Relaxed structures: Pd6AgSb

One point defect at a time was put into Pd6AgSb: Ag vacancy; Sb-on-Ag antisite; O interstitial. The perfect cell has 32 atoms. Its lattice was held, and the atoms relaxed.

A neutral Ag vacancy in Pd6AgSb (P4/mmm), 32-atom cell, relaxed in r2SCAN:
{"group": "I4/mmm", "cell": {"a": 11.202, "c": 8.063}, "sites": [["Ag", "2b", 0, 0, 0.5], ["Ag", "4c", 0, 0.5, 0], ["Pd", "8i", 0, 0.2473, 0], ["Pd", "8j", 0, 0.2485, 0.5], ["Pd", "16k", 0.1269, 0.3731, 0.25], ["Pd", "16m", 0.1239, 0.1239, 0.2458], ["Sb", "8h", 0.25, 0.25, 0.5]]}

A neutral Ag vacancy in Pd6AgSb (P4/mmm), 32-atom cell, relaxed in PBEsol:
{"group": "I4/mmm", "cell": {"a": 11.106, "c": 7.997}, "sites": [["Ag", "2b", 0, 0, 0.5], ["Ag", "4c", 0, 0.5, 0], ["Pd", "8i", 0, 0.2473, 0], ["Pd", "8j", 0, 0.2485, 0.5], ["Pd", "16k", 0.1265, 0.3735, 0.25], ["Pd", "16m", 0.1235, 0.1235, 0.2458], ["Sb", "8h", 0.25, 0.25, 0.5]]}

A neutral Sb-on-Ag antisite in Pd6AgSb (P4/mmm), 32-atom cell, relaxed in r2SCAN:
{"group": "I4/mmm", "cell": {"a": 11.202, "c": 8.063}, "sites": [["Ag", "2b", 0, 0, 0.5], ["Ag", "4c", 0, 0.5, 0], ["Pd", "8i", 0, 0.2499, 0], ["Pd", "8j", 0, 0.2496, 0.5], ["Pd", "16k", 0.1264, 0.3736, 0.25], ["Pd", "16m", 0.1248, 0.1248, 0.247], ["Sb", "2a", 0, 0, 0], ["Sb", "8h", 0.2469, 0.2469, 0.5]]}

A neutral Sb-on-Ag antisite in Pd6AgSb (P4/mmm), 32-atom cell, relaxed in PBEsol:
{"group": "I4/mmm", "cell": {"a": 11.106, "c": 7.997}, "sites": [["Ag", "2b", 0, 0, 0.5], ["Ag", "4c", 0, 0.5, 0], ["Pd", "8i", 0, 0.2501, 0], ["Pd", "8j", 0, 0.2496, 0.5], ["Pd", "16k", 0.1259, 0.3741, 0.25], ["Pd", "16m", 0.1248, 0.1248, 0.2479], ["Sb", "2a", 0, 0, 0], ["Sb", "8h", 0.2478, 0.2478, 0.5]]}

A neutral O interstitial in Pd6AgSb (P4/mmm), 32-atom cell, relaxed in r2SCAN:
33
Lattice="0 0 8.0632 5.6008 5.6008 4.0316 -5.6008 5.6008 -4.0316" pbc="T T T"
Ag -5.486 5.598 -2.116
Sb -2.758 8.159 -1.82
Pd -4.115 4.181 0.005
Pd -1.402 4.181 0.005
Pd -1.38 9.776 -0.027
Pd -1.339 1.43 0.1
Pd -4.191 6.958 0.055
Pd -1.326 6.958 0.055
Sb -2.758 2.793 1.99
Pd 0.139 2.8 1.981
Pd -2.758 5.576 2.015
Ag 0.084 5.602 2.021
Sb -2.758 8.348 1.969
Pd 0.162 8.381 1.953
Pd 2.843 6.016 2.066
Pd -1.166 9.81 3.838
Pd -1.354 1.388 3.894
Pd -4.156 4.16 3.944
Pd -1.36 4.16 3.944
Pd 1.464 4.175 4.005
Pd -4.135 7.051 3.962
Pd -1.382 7.051 3.962
Pd 1.424 7.031 4.132
Ag -0.03 5.598 5.947
Pd -0.078 2.78 5.985
Sb -2.758 2.948 6.025
Pd 2.843 5.501 6.001
Pd -2.758 5.574 5.979
Pd -0.055 8.401 6.012
Ag 0.001 0.001 6.053
Pd 1.251 4.209 7.87
Pd 1.439 6.989 7.925
O 2.843 4.235 9.124

A neutral O interstitial in Pd6AgSb (P4/mmm), 32-atom cell, relaxed in PBEsol:
33
Lattice="0 0 7.9972 5.5529 5.5529 3.9986 -5.5529 5.5529 -3.9986" pbc="T T T"
Ag -5.448 5.564 -2.101
Sb -2.735 8.069 -1.82
Pd -4.078 4.152 -0.003
Pd -1.391 4.152 -0.003
Pd -4.159 6.89 0.041
Pd -1.31 6.89 0.041
Pd -1.364 9.701 -0.032
Pd -1.325 1.431 0.075
Sb -2.735 8.285 1.939
Pd 0.136 8.319 1.935
Sb -2.735 2.764 1.982
Pd 0.114 2.784 1.97
Pd -2.735 5.535 1.998
Ag -5.541 5.56 2.004
Ag 0.071 5.56 2.004
Pd 2.818 5.863 2.113
Pd -1.144 9.735 3.811
Pd -1.345 1.374 3.906
Pd -4.124 4.137 3.917
Pd -1.345 4.137 3.917
Pd -4.101 6.991 3.94
Pd -1.368 6.991 3.94
Pd 1.448 4.148 3.966
Pd 1.408 6.984 4.074
Pd -0.053 2.766 5.933
Pd -2.735 5.495 5.932
Ag -0.021 5.564 5.897
Sb -2.735 2.87 5.959
Pd 2.818 5.48 5.953
Pd -0.03 8.337 5.968
Pd 1.228 4.182 7.809
Pd 1.428 6.927 7.905
O 2.818 4.214 8.995
